Trigonal Ta4WSSe9 from first principles

Ta4WSSe9 was modelled from Ta4MoSSe9 (R3m; itself a constructed crystal) by replacing Mo by W.

Structure relaxed by r2SCAN+rVV10 in our DFT code. Relaxed separately: rVV10 (our DFT code).

Computing times, on virtual CPUs of a shared AMD EPYC server
Method | k-points | One run
r2SCAN+rVV10 (our DFT code) | 9×9×9 | 5 min on 6 CPUs
r2SCAN+rVV10 (VASP) | 9×9×9 | not given
rVV10 (our DFT code) | 9×9×9 | 5.1 min on 2 CPUs
One run is the wall time to compute the 15-atom cell from scratch, at fixed geometry with those k-points, plus any analysis of its bands, orbitals and charges, which differs between methods.

The formation energy's elemental references include the S8 molecule. The density of states is a broadened average over interpolated bands, and can be 20% or more from the value at the Fermi level itself.

Method | Formation energy (eV/atom) | Volume per atom (Å³) | Density of states within 0.4 eV of E_F (states/eV per atom)
r2SCAN+rVV10 | −0.890 | 21.60 | 0.51
rVV10 | −0.712 | 22.25 | 0.56

It has no band gap in r2SCAN+rVV10, and the states at the Fermi level are mainly Ta d.

data_Ta4WSSe9
_symmetry_space_group_name_H-M 'R3m'
_symmetry_Int_Tables_number 160
_cell_length_a 3.411
_cell_length_b 3.411
_cell_length_c 96.475
_cell_angle_alpha 90
_cell_angle_beta 90
_cell_angle_gamma 120
loop_
_atom_site_label
_atom_site_fract_x
_atom_site_fract_y
_atom_site_fract_z
S1 0 0 0.1156
Se1 0 0 0.1487
Se2 0 0 0.3153
Se3 0 0 0.35
Se4 0 0 0.515
Se5 0 0 0.5496
Se6 0 0 0.7159
Se7 0 0 0.7506
Se8 0 0 0.9155
Se9 0 0 0.9492
W1 0 0 0.599
Ta1 0 0 0.9993
Ta2 0 0 0.199
Ta3 0 0 0.3999
Ta4 0 0 0.7978